Relaxed surfaces of CsAs4Rh4Pd6Zn4 (P4/mmm)

Miller indices refer to the conventional cell with roughly a = 4.0 Å, c = 20.2 Å. A slab's termination, or an adsorbate's site, needn't be the most stable one. Unless it was free, the lattice is the bulk crystal's, which may come from another functional.

A (001) slab (8 As, 2 Cs, 12 Pd, 8 Rh and 8 Zn atoms), relaxed in r2SCAN+rVV10:
38
Lattice="5.6518 0 0 0 5.6518 0 0 0 36.6823" pbc="T T F"
Cs 0 0 8.468
As 2.826 0 10.492
As 0 2.826 10.492
Rh 1.412 1.412 11.882
Rh 4.239 1.412 11.882
Rh 1.412 4.239 11.882
Rh 4.239 4.239 11.882
As 0 0 13.26
As 2.826 2.826 13.262
Pd 1.413 1.413 14.909
Pd 4.239 1.413 14.909
Pd 1.413 4.239 14.909
Pd 4.239 4.239 14.909
Zn 2.826 0 16.609
Zn 0 2.826 16.609
Zn 0 0 16.652
Zn 2.826 2.826 16.652
Pd 1.413 1.413 18.341
Pd 4.239 1.413 18.341
Pd 1.413 4.239 18.341
Pd 4.239 4.239 18.341
Zn 0 0 20.03
Zn 2.826 2.826 20.03
Zn 2.826 0 20.073
Zn 0 2.826 20.073
Pd 1.413 1.413 21.773
Pd 4.239 1.413 21.773
Pd 1.413 4.239 21.773
Pd 4.239 4.239 21.773
As 0 0 23.42
As 2.826 2.826 23.422
Rh 1.414 1.414 24.8
Rh 4.238 1.414 24.8
Rh 1.414 4.238 24.8
Rh 4.238 4.238 24.8
As 2.826 0 26.191
As 0 2.826 26.191
Cs 2.826 2.826 28.214
